Relaxed point defects in KScSe2 (R-3m)

Each is one defect in a periodic cell, named by the atoms that it adds and removes. Nearby atoms may have rearranged, and its site needn't be the most stable one. Unless it was free, the lattice is the bulk crystal's, which may come from another functional.

Sc in place of one Se atom (K12Sc13Se23, charge -1), relaxed in r2SCAN:
48
Lattice="-7.9908 2.3068 -7.555 -1.9977 -8.0736 -7.555 -9.9885 1.1534 7.555" pbc="T T T"
Se -11.83 -4.693 -12.663
Sc -9.773 -3.145 -11.595
Sc -11.273 -5.02 -9.995
Se -11.853 -2.38 -9.885
Se -6.027 -5.767 -9.797
Se -7.941 -2.242 -9.846
K -8.003 -4.599 -7.557
K -9.936 -1.192 -7.568
K -15.947 -4.645 -7.544
K -3.98 -4.649 -7.536
K -12.133 -4.468 -7.157
Se -12.097 -0.148 -5.397
Se -7.971 -6.923 -5.28
Se -17.904 -3.471 -5.258
Se -5.965 -3.48 -5.27
Se -7.912 -0.082 -5.283
Se -9.958 -3.479 -5.222
Se -14.05 -3.448 -5.159
Sc -10.097 0.807 -4.04
Sc -5.991 -5.763 -3.778
Sc -7.923 -2.346 -3.774
Sc -3.963 -2.311 -3.784
Sc -13.932 1.148 -3.804
Sc -14.012 -5.795 -3.708
Sc -9.939 -5.785 -3.748
Sc -12.005 -2.364 -3.71
Sc -15.96 -2.255 -3.74
Sc -5.991 1.144 -3.735
Se -11.847 2.248 -2.35
Se -7.945 -4.657 -2.265
Se -9.956 -1.204 -2.297
Se -5.959 -1.158 -2.254
Se -1.971 -1.149 -2.251
Se -15.919 2.297 -2.258
Se -11.964 -4.644 -2.239
Se -13.959 -1.152 -2.24
K -9.936 -3.468 -0.011
K -6.051 -3.489 -0.037
K -15.918 -0.028 0.014
K -7.979 0.023 -0.013
K -3.952 0.005 0.036
K -11.931 0.082 -0.048
K -17.923 3.42 0.029
Se -11.933 -2.113 2.151
Se -7.988 -2.294 2.291
Se -13.982 1.185 2.31
Se -9.966 1.19 2.333
Sc -9.925 -1.078 3.793

Sc in place of one Se atom (K12Sc13Se23, charge +2, atomic moments summing to 1.9 μB), relaxed in r2SCAN:
48
Lattice="-7.9908 2.3068 -7.555 -1.9977 -8.0736 -7.555 -9.9885 1.1534 7.555" pbc="T T T"
Se -11.845 -4.683 -12.687
Sc -9.709 -3.132 -11.609
Sc -11.456 -4.913 -10.061
Se -11.887 -2.337 -9.851
Se -6.027 -5.784 -9.797
Se -7.958 -2.282 -9.824
K -15.946 -4.621 -7.558
K -8.004 -4.614 -7.541
K -3.975 -4.644 -7.537
K -9.926 -1.166 -7.54
K -12.097 -4.498 -7.124
Se -12.143 -0.138 -5.366
Se -7.967 -6.946 -5.263
Se -5.94 -3.463 -5.253
Se -17.914 -3.515 -5.221
Se -9.941 -3.456 -5.21
Se -7.89 -0.016 -5.225
Se -14.044 -3.453 -5.15
Sc -10.122 0.761 -4.06
Sc -9.948 -5.771 -3.758
Sc -6.037 -5.738 -3.842
Sc -7.932 -2.338 -3.759
Sc -3.953 -2.279 -3.774
Sc -14.022 1.111 -3.811
Sc -5.791 1.052 -3.844
Sc -13.95 -5.773 -3.69
Sc -12.008 -2.375 -3.718
Sc -15.964 -2.291 -3.706
Se -7.948 -4.639 -2.294
Se -9.948 -1.196 -2.296
Se -1.973 -1.165 -2.266
Se -13.954 -1.148 -2.268
Se -5.946 -1.135 -2.288
Se -15.925 2.301 -2.282
Se -11.904 2.272 -2.309
Se -11.956 -4.636 -2.248
K -11.925 0.05 -0.058
K -9.946 -3.479 -0.004
K -6.054 -3.494 -0.04
K -15.923 -0.018 0.006
K -7.977 0.015 -0.004
K -3.939 -0.013 0.04
K -17.921 3.427 0.016
Se -11.959 -2.091 2.191
Se -7.995 -2.311 2.31
Se -13.893 1.149 2.28
Se -9.961 1.164 2.342
Sc -9.926 -1.089 3.808

Sc in place of one Se atom (K12Sc13Se23, charge +4, atomic moments summing to 0.8 μB), loosely relaxed in r2SCAN:
48
Lattice="-7.9908 2.3068 -7.555 -1.9977 -8.0736 -7.555 -9.9885 1.1534 7.555" pbc="T T T"
Se -8.304 -4.693 -12.326
Sc -9.588 -2.665 -11.356
Sc -10.966 -5.197 -11.245
Se -11.775 -2.566 -9.97
Se -5.968 -5.792 -9.733
Se -7.813 -2.103 -9.661
K -15.865 -4.666 -7.592
K -14.053 -1.285 -7.633
K -7.905 -4.575 -7.469
K -9.938 -1.108 -7.482
K -7.981 2.253 -7.533
K -12.013 -4.47 -7.348
Se -4.157 -6.715 -5.653
Se -12.235 -0.254 -5.389
Se -7.998 -6.965 -5.279
Se -14.12 -3.518 -5.177
Se -9.944 -3.418 -5.213
Se -5.981 -3.357 -5.211
Se -8.08 0.312 -4.792
Sc -6.011 -5.732 -3.957
Sc -14.093 1.095 -3.879
Sc -9.933 -5.75 -3.778
Sc -3.94 -2.271 -3.775
Sc -10.459 0.387 -3.787
Sc -13.921 -5.794 -3.682
Sc -12.108 -2.54 -3.736
Sc -7.987 -2.401 -3.655
Sc -5.653 0.982 -3.704
Sc -15.938 -2.283 -3.603
Se -11.516 2.327 -2.431
Se -7.913 -4.699 -2.308
Se -1.969 -1.184 -2.264
Se -13.947 -1.08 -2.286
Se -15.852 2.357 -2.265
Se -11.975 -4.705 -2.24
Se -5.955 -1.203 -2.249
Se -10.066 -1.462 -2.117
K -11.934 0.179 -0.082
K -13.91 -3.235 -0.049
K -4.048 -0.124 -0.007
K -9.993 -3.725 0.116
K -8.032 -0.12 0.054
K -15.926 0.123 0.126
Se -11.882 -1.947 2.164
Se -8.053 -2.379 2.329
Se -13.895 1.157 2.301
Se -9.934 1.243 2.308
Sc -9.852 -0.925 3.826

Sc in place of one K atom (K11Sc13Se24, charge +2), relaxed in r2SCAN:
48
Lattice="-7.9908 2.3068 -7.555 -1.9977 -8.0736 -7.555 -9.9885 1.1534 7.555" pbc="T T T"
Sc -9.976 -3.468 -11.462
Se -9.99 -5.768 -9.992
Se -6.068 -5.731 -9.912
Se -11.997 -2.373 -9.944
Se -7.995 -2.391 -9.911
K -11.964 -4.659 -7.556
K -8.058 -4.652 -7.566
K -4.049 -4.525 -7.556
K -10.043 -1.299 -7.574
K -5.944 -1.242 -7.553
K -15.827 -4.633 -7.536
Se -3.86 -6.998 -5.581
Se -18.114 -3.539 -5.593
Se -7.994 0.144 -5.57
Se -6.033 -3.484 -5.273
Se -12.007 -0.013 -5.281
Se -8.065 -6.938 -5.177
Se -13.922 -3.486 -5.165
Se -10.042 -3.516 -5.175
Sc -9.942 1.181 -3.921
Sc -5.995 1.164 -3.907
Sc -6.064 -5.759 -3.786
Sc -8.019 -2.367 -3.79
Sc -4.078 -2.356 -3.795
Sc -15.913 -2.266 -3.77
Sc -11.961 -2.234 -3.772
Sc -13.91 1.14 -3.771
Sc -13.991 -5.779 -3.654
Sc -10.025 -5.789 -3.643
Se -9.942 -1.095 -2.381
Se -6.054 -1.133 -2.387
Se -11.913 2.319 -2.381
Se -7.97 -4.601 -2.278
Se -13.949 -1.134 -2.287
Se -11.982 -4.785 -1.965
Se -1.857 -1.076 -1.958
Se -16.122 2.39 -1.973
K -5.995 -3.464 -0.002
K -9.927 -3.316 0.019
K -11.922 0.036 0.01
K -8.017 0.042 -0.002
K -4.146 0.021 -0.02
Se -11.984 -2.226 2.355
Se -7.98 -2.241 2.387
Se -13.91 1.115 2.356
Se -9.986 1.153 2.443
Sc -10.002 -1.156 3.899
Sc -9.996 1.151 7.509

Sc in place of one K atom (K11Sc13Se24, charge +1, atomic moments summing to 0.7 μB), relaxed in r2SCAN:
48
Lattice="-7.9908 2.3068 -7.555 -1.9977 -8.0736 -7.555 -9.9885 1.1534 7.555" pbc="T T T"
Sc -9.978 -3.469 -11.451
Se -9.988 -5.765 -9.959
Se -6.058 -5.741 -9.895
Se -11.988 -2.35 -9.917
Se -8.002 -2.371 -9.886
K -11.967 -4.652 -7.555
K -8.037 -4.64 -7.559
K -4.03 -4.556 -7.557
K -10.04 -1.261 -7.563
K -5.959 -1.213 -7.553
K -15.881 -4.62 -7.543
Se -3.918 -6.967 -5.484
Se -18.063 -3.505 -5.496
Se -7.998 0.128 -5.517
Se -6.006 -3.47 -5.272
Se -12.017 -0.011 -5.261
Se -8.047 -6.936 -5.197
Se -13.937 -3.488 -5.181
Se -10.032 -3.504 -5.187
Sc -9.955 1.183 -3.894
Sc -5.995 1.17 -3.889
Sc -6.017 -5.768 -3.807
Sc -8.001 -2.355 -3.797
Sc -15.958 -2.287 -3.792
Sc -4.023 -2.33 -3.769
Sc -11.98 -2.247 -3.765
Sc -13.988 -5.786 -3.67
Sc -10.015 -5.793 -3.667
Sc -13.964 1.152 -3.748
Se -9.951 -1.11 -2.369
Se -6.041 -1.13 -2.372
Se -11.932 2.318 -2.36
Se -7.961 -4.601 -2.297
Se -13.971 -1.145 -2.285
Se -1.912 -1.112 -2.055
Se -16.062 2.354 -2.071
Se -11.978 -4.763 -2.027
K -5.994 -3.462 -0.002
K -9.937 -3.358 0.009
K -11.942 0.024 0.005
K -8.012 0.035 -0.001
K -4.097 0.009 -0.014
Se -11.977 -2.248 2.329
Se -13.921 1.126 2.338
Se -7.99 -2.266 2.359
Se -9.99 1.149 2.409
Sc -10.001 -1.15 3.895
Sc -9.99 1.15 7.498

One Se vacancy (K23Sc23Se45, charge +2), relaxed in r2SCAN:
91
Lattice="-11.9863 2.3068 -7.555 -9.9885 -10.3804 0 -11.9863 4.6135 7.555" pbc="T T T"
K -11.988 2.306 -7.545
Se -21.976 -3.33 -5.328
Se -16.099 -0.074 -5.319
Se -18.004 -3.477 -5.222
Se -13.987 -3.441 -5.224
Se -23.893 -6.962 -5.128
Se -20.058 -6.962 -5.136
Se -11.987 0.088 -5.13
Sc -21.976 -5.457 -3.936
Sc -14.249 0.994 -3.944
Sc -9.726 1.007 -3.942
Sc -13.983 -5.76 -3.758
Sc -25.967 -5.763 -3.745
Sc -17.996 -5.78 -3.746
Sc -16.017 -2.379 -3.741
Sc -11.991 -2.306 -3.743
Sc -24.01 -2.249 -3.737
Sc -19.96 -2.249 -3.735
Sc -18.048 1.172 -3.741
Se -18.033 -8.108 -2.283
Se -13.983 -8.063 -2.267
Se -27.953 -4.623 -2.267
Se -23.918 -4.639 -2.283
Se -20.041 -4.642 -2.279
Se -16.008 -4.629 -2.255
Se -11.996 -4.599 -2.27
Se -17.988 -1.152 -2.267
Se -5.99 -1.152 -2.275
Se -25.972 -1.146 -2.265
Se -21.981 -1.139 -2.277
Se -13.998 -1.095 -2.284
Se -9.985 -1.075 -2.293
Se -19.991 2.313 -2.266
Se -15.919 2.262 -2.288
K -15.991 -6.93 0.033
K -11.998 -6.929 0.016
K -7.988 -6.946 0.008
K -25.969 -3.45 0.026
K -18.006 -3.455 0.037
K -13.998 -3.462 0.024
K -6.042 -3.506 -0.024
K -29.969 -3.441 0.006
K -21.985 -3.427 0.035
K -9.996 -3.385 -0.035
K -27.971 0.01 0.032
K -23.973 0.005 0.026
K -19.997 0.007 0.041
K -16 -0.022 0.042
K -7.961 -0.004 0.038
K -3.973 0.012 0.014
K -17.917 3.418 -0.029
K -25.947 3.465 0.012
K -22.009 3.469 0.013
K -19.924 -6.887 0.083
K -11.99 -0.047 0.075
K -14.028 3.496 0.076
Se -19.87 4.551 2.227
Se -21.975 -5.763 2.303
Se -17.969 -5.762 2.332
Se -13.968 -5.779 2.332
Se -27.986 -2.303 2.335
Se -23.988 -2.299 2.327
Se -19.983 -2.303 2.328
Se -15.984 -2.315 2.327
Se -11.992 -2.312 2.317
Se -7.996 -2.303 2.319
Se -21.989 1.178 2.334
Se -17.979 1.152 2.319
Se -13.987 1.16 2.305
Se -9.985 1.158 2.307
Se -5.972 1.151 2.334
Se -15.982 4.618 2.32
Sc -27.898 -4.613 3.809
Sc -23.96 -4.617 3.796
Sc -19.978 -4.606 3.803
Sc -15.98 -4.616 3.805
Sc -21.988 -1.157 3.793
Sc -17.974 -1.159 3.796
Sc -13.992 -1.141 3.794
Sc -10.01 -1.142 3.798
Sc -19.946 2.247 3.811
Sc -15.98 2.303 3.807
Sc -11.985 2.314 3.793
Sc -7.99 2.319 3.806
Se -21.984 -3.457 5.278
Se -17.975 -3.458 5.278
Se -19.999 -0.011 5.28
Se -15.973 0 5.278
Se -11.989 0.007 5.272
Se -13.979 3.46 5.274
Se -9.986 3.461 5.274

Se in place of one Sc atom (K23Sc22Se47, charge +1), relaxed in r2SCAN:
92
Lattice="-11.9863 2.3068 -7.555 -9.9885 -10.3804 0 -11.9863 4.6135 7.555" pbc="T T T"
K -21.975 -8.06 -7.534
Se -23.979 -6.918 -5.256
Se -19.974 -6.917 -5.256
Se -21.972 -3.453 -5.253
Se -17.984 -3.46 -5.257
Se -13.979 -3.468 -5.256
Se -15.984 0 -5.253
Se -11.986 0 -5.258
Sc -15.984 -9.221 -3.781
Sc -25.963 -5.766 -3.779
Sc -21.974 -5.767 -3.781
Sc -17.976 -5.762 -3.776
Sc -13.989 -5.762 -3.773
Sc -23.966 -2.312 -3.786
Sc -19.97 -2.313 -3.777
Sc -15.984 -2.315 -3.779
Sc -11.987 -2.308 -3.776
Sc -17.975 1.146 -3.775
Sc -13.981 1.151 -3.776
Sc -9.99 1.155 -3.779
Se -17.975 -8.075 -2.302
Se -13.972 -8.087 -2.287
Se -27.979 -4.605 -2.286
Se -23.977 -4.608 -2.302
Se -19.982 -4.608 -2.298
Se -15.977 -4.616 -2.297
Se -11.987 -4.621 -2.301
Se -17.98 -1.151 -2.3
Se -13.986 -1.158 -2.3
Se -9.983 -1.157 -2.299
Se -5.984 -1.153 -2.288
Se -25.963 -1.145 -2.288
Se -21.979 -1.147 -2.289
Se -19.977 2.307 -2.299
Se -15.987 2.312 -2.304
Se -11.985 2.307 -2.297
K -19.962 -6.914 -0.021
K -15.971 -6.919 -0.006
K -11.98 -6.915 0.008
K -7.994 -6.917 0.002
K -29.969 -3.465 0.024
K -25.971 -3.459 0.001
K -21.983 -3.464 -0.012
K -17.97 -3.457 -0.015
K -13.98 -3.464 -0.005
K -9.993 -3.465 -0.008
K -5.998 -3.462 0.008
K -27.979 -0.005 0.012
K -23.966 0.002 0.017
K -19.969 -0.003 -0.005
K -15.978 0.006 -0.023
K -11.986 -0.016 -0.022
K -7.995 0.001 -0.016
K -3.991 -0.008 0.016
K -25.98 3.451 0.023
K -21.961 3.456 0.02
K -17.982 3.462 0
K -13.994 3.463 -0.02
Se -21.974 -5.82 2.336
Se -17.977 -5.764 2.297
Se -13.984 -5.763 2.303
Se -27.964 -2.31 2.301
Se -23.969 -2.314 2.292
Se -19.983 -2.316 2.287
Se -15.979 -2.293 2.292
Se -11.982 -2.307 2.296
Se -8 -2.296 2.287
Se -21.969 1.147 2.299
Se -17.966 1.145 2.287
Se -13.941 1.175 2.343
Se -10.032 1.178 2.34
Se -6.003 1.15 2.287
Se -19.971 4.609 2.304
Se -15.982 4.611 2.298
Sc -23.995 -4.576 3.774
Sc -19.96 -4.575 3.775
Sc -15.977 -4.618 3.771
Sc -14 -1.198 3.775
Sc -9.963 -1.197 3.779
Sc -21.979 -1.148 3.784
Sc -17.985 -1.149 3.784
Sc -19.985 2.306 3.777
Sc -16.03 2.309 3.782
Se -11.986 2.303 3.777
Sc -7.94 2.305 3.777
Se -11.984 0.051 5.217
Se -13.941 3.433 5.217
Se -10.027 3.436 5.213
Se -21.977 -3.461 5.256
Se -17.983 -3.475 5.26
Se -19.975 -0.002 5.252
Se -15.982 -0.006 5.257

One K vacancy (K22Sc23Se46, charge -1), relaxed in r2SCAN:
91
Lattice="-11.9863 2.3068 -7.555 -9.9885 -10.3804 0 -11.9863 4.6135 7.555" pbc="T T T"
Se -18 -3.47 -5.264
Se -13.985 -3.439 -5.266
Se -23.965 -6.93 -5.205
Se -19.998 -6.935 -5.213
Se -21.976 -3.465 -5.248
Se -15.986 -0.001 -5.247
Se -11.987 0.011 -5.204
Sc -25.959 -5.779 -3.767
Sc -21.979 -5.791 -3.77
Sc -18.005 -5.784 -3.776
Sc -13.987 -5.76 -3.79
Sc -23.969 -2.316 -3.774
Sc -19.982 -2.313 -3.773
Sc -15.989 -2.313 -3.782
Sc -11.983 -2.29 -3.768
Sc -17.982 1.163 -3.776
Sc -13.972 1.158 -3.766
Sc -10.005 1.158 -3.767
Sc -5.992 1.153 -3.777
Se -17.969 -8.079 -2.28
Se -13.978 -8.066 -2.314
Se -27.982 -4.607 -2.29
Se -23.977 -4.605 -2.278
Se -19.978 -4.605 -2.28
Se -15.985 -4.618 -2.302
Se -11.988 -4.632 -2.296
Se -25.968 -1.15 -2.299
Se -13.999 -1.168 -2.281
Se -9.976 -1.165 -2.273
Se -21.976 -1.146 -2.295
Se -17.985 -1.15 -2.298
Se -5.975 -1.15 -2.288
Se -19.993 2.318 -2.294
Se -15.996 2.301 -2.275
Se -11.989 2.303 -2.255
K -11.92 -7.04 -0.002
K -8.061 -7.042 -0.001
K -19.963 -6.922 -0.001
K -15.955 -6.932 -0.003
K -30.097 -3.464 0.003
K -25.993 -3.454 -0.002
K -17.966 -3.456 -0.006
K -13.976 -3.485 0
K -9.989 -3.486 0
K -5.984 -3.464 0.003
K -21.974 -3.444 0.002
K -27.976 0.004 -0.002
K -23.971 0.025 0.001
K -19.984 0.025 0.001
K -15.994 -0.004 0.007
K -11.986 -0.016 -0.001
K -7.967 -0.006 0.003
K -3.864 0.004 -0.002
K -18.005 3.472 0.004
K -13.997 3.462 0.002
K -25.899 3.581 0.002
K -22.041 3.58 0.003
Se -21.97 -5.764 2.256
Se -17.964 -5.762 2.277
Se -13.966 -5.779 2.295
Se -27.985 -2.311 2.289
Se -23.985 -2.295 2.274
Se -19.961 -2.292 2.281
Se -15.974 -2.31 2.299
Se -11.984 -2.314 2.297
Se -7.992 -2.31 2.3
Se -13.982 1.145 2.281
Se -9.983 1.145 2.279
Se -5.978 1.147 2.291
Se -21.972 1.171 2.296
Se -17.976 1.158 2.303
Se -19.982 4.606 2.315
Se -15.991 4.619 2.282
Sc -23.955 -4.618 3.768
Sc -19.989 -4.617 3.767
Sc -15.979 -4.623 3.777
Sc -21.978 -1.17 3.768
Sc -17.971 -1.147 3.783
Sc -13.979 -1.147 3.774
Sc -9.991 -1.144 3.774
Sc -19.974 2.301 3.791
Sc -15.955 2.324 3.777
Sc -11.981 2.33 3.771
Sc -8.001 2.319 3.768
Se -21.973 -3.471 5.206
Se -17.974 -3.46 5.248
Se -11.984 0.004 5.25
Se -13.962 3.474 5.214
Se -9.995 3.47 5.206
Se -19.975 -0.021 5.267
Se -15.96 0.009 5.265
